Relaxed structures: Fm-3m LiF(100) on F-43m ZnSe(100)

4 cells of LiF(100) on 2 of ZnSe(100), with [01-1] along [001]; the film is strained by +0.6% and +0.6% in the plane and −0.2% along its normal. The learned potential PET-MAD placed the film on the substrate, for up to three pairs of terminations. DFT then relaxed up to 6 Å on each side of the interface, with the rest of the substrate held and the rest of the film rigid, and the same atoms of each slab alone.

The interface (36 F, 36 Li, 14 Se and 14 Zn atoms), relaxed in r2SCAN+rVV10:
100
Lattice="3.9914 3.9914 0 -3.9914 3.9914 0 0 0 50.4" pbc="T T F"
Zn 1.99 2.002 7.223
Se -0.246 1.996 7.347
Se 0.238 5.988 7.342
Zn -0.005 3.993 8.81
Zn 3.988 3.991 8.809
Se -2 4.002 10.238
Se 1.991 3.98 10.238
Zn -1.996 1.996 11.65
Zn 1.996 1.996 11.65
Se 0 1.996 13.061
Se 0 5.987 13.061
Zn 0 0 14.472
Zn 0 3.991 14.472
Se -1.996 3.991 15.883
Se 1.996 3.991 15.883
Zn -1.996 1.996 17.294
Zn 1.996 1.996 17.294
Se 0 1.996 18.706
Se 0 5.987 18.706
Zn 0.001 0 20.123
Zn 0.001 3.991 20.106
Se -1.982 3.991 21.522
Se 1.984 3.991 21.522
Zn -1.994 1.996 22.94
Zn -1.994 5.987 22.94
Se 0.002 1.768 24.384
Se 0.002 6.215 24.384
Zn 0.003 3.991 24.88
F 0.006 3.992 27.067
Li 0.006 1.931 27.256
F -1.99 1.995 27.323
F -1.99 5.988 27.324
Li 0.005 6.052 27.255
F -3.985 3.992 27.382
Li -2.057 3.993 27.36
Li 2.069 3.993 27.361
Li -1.989 1.996 29.27
F 0.006 2.018 29.285
Li -3.985 3.989 29.304
F -1.968 3.992 29.293
Li 0.006 3.991 29.325
F 1.981 3.992 29.293
Li -1.99 5.987 29.27
F 0.007 5.966 29.286
F -1.989 1.996 31.274
Li 0.006 1.996 31.273
F -3.985 3.992 31.268
Li -1.989 3.991 31.279
F 0.007 3.992 31.283
Li 2.001 3.992 31.279
F -1.989 5.987 31.274
Li 0.006 5.985 31.274
Li -1.989 1.996 33.258
F 0.007 1.996 33.258
Li -3.985 3.992 33.258
F -1.989 3.992 33.258
Li 0.007 3.992 33.258
F 2.002 3.992 33.258
Li -1.989 5.988 33.258
F 0.007 5.988 33.258
F -1.989 1.996 35.237
Li 0.007 1.996 35.237
F -3.985 3.992 35.237
Li -1.989 3.992 35.237
F 0.007 3.992 35.237
Li 2.002 3.992 35.237
F -1.989 5.988 35.237
Li 0.007 5.988 35.237
Li -1.989 1.996 37.217
F 0.007 1.996 37.217
Li -3.985 3.992 37.217
F -1.989 3.992 37.217
Li 0.007 3.992 37.217
F 2.002 3.992 37.217
Li -1.989 5.988 37.217
F 0.007 5.988 37.217
F -1.989 1.996 39.196
Li 0.007 1.996 39.196
F -3.985 3.992 39.196
Li -1.989 3.992 39.196
F 0.007 3.992 39.196
Li 2.002 3.992 39.196
F -1.989 5.988 39.196
Li 0.007 5.988 39.196
Li -1.984 1.998 41.189
F 0.008 1.996 41.178
Li -3.979 3.993 41.189
F -1.988 3.992 41.178
Li 0.012 3.993 41.189
F 2.004 3.992 41.178
Li -1.984 5.989 41.189
F 0.008 5.987 41.178
Li 0.01 1.994 43.115
Li -1.986 3.99 43.115
Li 2.005 3.99 43.115
Li 0.009 5.986 43.115
F -1.986 1.997 43.197
F -3.982 3.992 43.197
F 0.01 3.992 43.197
F -1.986 5.988 43.197

The strained slab of Fm-3m LiF(100) alone (36 F and 36 Li atoms), relaxed in r2SCAN+rVV10:
72
Lattice="3.9914 3.9914 0 -3.9914 3.9914 0 0 0 30.24" pbc="T T F"
F -1.985 1.995 7.175
Li 0.012 1.994 7.234
F -3.981 3.991 7.175
Li -1.984 3.989 7.235
F 0.011 3.991 7.174
Li 2.005 3.99 7.234
F -1.985 5.987 7.175
Li 0.011 5.986 7.233
Li -1.985 1.995 9.167
F 0.01 1.996 9.179
Li -3.983 3.99 9.166
F -1.985 3.991 9.179
Li 0.011 3.991 9.169
F 2.006 3.992 9.18
Li -1.986 5.984 9.167
F 0.01 5.987 9.18
F -1.986 1.996 11.159
Li 0.008 1.995 11.16
F -3.982 3.992 11.159
Li -1.988 3.99 11.16
F 0.01 3.992 11.159
Li 2.005 3.99 11.159
F -1.986 5.987 11.159
Li 0.009 5.987 11.159
Li -1.987 1.997 13.142
F 0.009 1.997 13.142
Li -3.983 3.993 13.142
F -1.987 3.993 13.142
Li 0.009 3.993 13.142
F 2.004 3.993 13.142
Li -1.987 5.988 13.142
F 0.008 5.988 13.142
F -1.987 1.997 15.122
Li 0.009 1.997 15.122
F -3.983 3.993 15.122
Li -1.987 3.993 15.122
F 0.009 3.993 15.122
Li 2.004 3.993 15.122
F -1.987 5.988 15.122
Li 0.008 5.988 15.122
Li -1.987 1.997 17.101
F 0.009 1.997 17.101
Li -3.983 3.993 17.101
F -1.987 3.993 17.101
Li 0.009 3.993 17.101
F 2.004 3.993 17.101
Li -1.987 5.988 17.101
F 0.008 5.988 17.101
F -1.987 1.997 19.081
Li 0.009 1.997 19.081
F -3.983 3.993 19.081
Li -1.987 3.993 19.081
F 0.009 3.993 19.081
Li 2.004 3.993 19.081
F -1.987 5.988 19.081
Li 0.008 5.988 19.081
Li -1.982 1.998 21.073
F 0.01 1.997 21.062
Li -3.978 3.994 21.073
F -1.986 3.992 21.062
Li 0.014 3.994 21.073
F 2.006 3.992 21.062
Li -1.982 5.99 21.073
F 0.01 5.988 21.062
Li 0.011 1.995 23
Li -1.985 3.991 23
Li 2.007 3.991 23
Li 0.011 5.987 23
F -1.984 1.997 23.081
F -3.98 3.993 23.081
F 0.011 3.993 23.081
F -1.984 5.989 23.081

The interface (36 F, 36 Li, 14 Se and 14 Zn atoms), relaxed in r2SCAN+rVV10:
100
Lattice="3.9914 3.9914 0 -3.9914 3.9914 0 0 0 53.76" pbc="T T F"
Se -0.01 1.993 7.418
Zn -0.003 0.492 9.144
Zn 0 3.499 9.14
Se -1.997 3.993 10.461
Se 1.991 3.994 10.464
Zn -1.974 5.989 11.891
Zn 1.976 5.99 11.893
Se 0 1.996 13.297
Se 0 5.987 13.297
Zn 0 0 14.709
Zn 0 3.991 14.709
Se -1.996 3.991 16.12
Se 1.996 3.991 16.12
Zn -1.996 1.996 17.531
Zn 1.996 1.996 17.531
Se 0 1.996 18.942
Se 0 5.987 18.942
Zn 0 0 20.353
Zn 0 3.991 20.353
Se 1.996 3.989 21.742
Se -1.995 3.992 21.767
Zn 1.999 2.022 23.164
Zn 1.999 5.96 23.158
Se 0.001 1.985 24.576
Se 0.006 5.983 24.577
Zn -3.484 3.98 25.905
Zn -0.487 3.979 25.893
Se -1.978 4.026 27.619
F -0.302 3.995 30.445
F 3.681 3.995 30.421
Li -0.31 1.997 30.5
F 1.685 2.007 30.457
Li -2.307 3.993 30.514
Li 1.686 3.994 30.518
Li -0.31 5.991 30.501
F 1.685 5.982 30.457
F -0.309 1.997 32.447
Li 1.686 1.999 32.441
F -2.306 3.995 32.447
Li -0.309 3.994 32.44
Li 3.682 3.995 32.441
F -0.309 5.993 32.447
Li 1.686 5.989 32.442
F 1.689 3.995 32.453
Li -0.309 1.999 34.431
F 1.687 1.998 34.425
Li -2.305 3.995 34.432
F -0.309 3.995 34.424
Li 1.687 3.994 34.432
F 3.683 3.995 34.426
Li -0.309 5.99 34.431
F 1.687 5.991 34.425
F -0.309 1.999 36.41
Li 1.687 1.999 36.41
F -2.304 3.994 36.41
Li -0.309 3.994 36.41
F 1.687 3.994 36.41
Li 3.683 3.994 36.41
F -0.309 5.99 36.41
Li 1.687 5.99 36.41
Li -0.309 1.999 38.389
F 1.687 1.999 38.389
Li -2.304 3.994 38.389
F -0.309 3.994 38.389
Li 1.687 3.994 38.389
F 3.683 3.994 38.389
Li -0.309 5.99 38.389
F 1.687 5.99 38.389
F -0.309 1.999 40.369
Li 1.687 1.999 40.369
F -2.304 3.994 40.369
Li -0.309 3.994 40.369
F 1.687 3.994 40.369
Li 3.683 3.994 40.369
F -0.309 5.99 40.369
Li 1.687 5.99 40.369
Li -0.309 1.999 42.348
F 1.687 1.999 42.348
Li -2.304 3.994 42.348
F -0.309 3.994 42.348
Li 1.687 3.994 42.348
F 3.683 3.994 42.348
Li -0.309 5.99 42.348
F 1.687 5.99 42.348
F -0.307 1.999 44.329
Li 1.692 2 44.341
F -2.303 3.994 44.329
Li -0.303 3.996 44.341
F 1.688 3.994 44.329
Li 3.688 3.996 44.341
F -0.307 5.99 44.329
Li 1.692 5.991 44.341
Li -0.306 1.997 46.267
F 1.69 1.999 46.349
Li -2.302 3.993 46.267
F -0.306 3.995 46.349
Li 1.69 3.993 46.267
F 3.685 3.995 46.349
Li -0.306 5.988 46.267
F 1.69 5.991 46.349
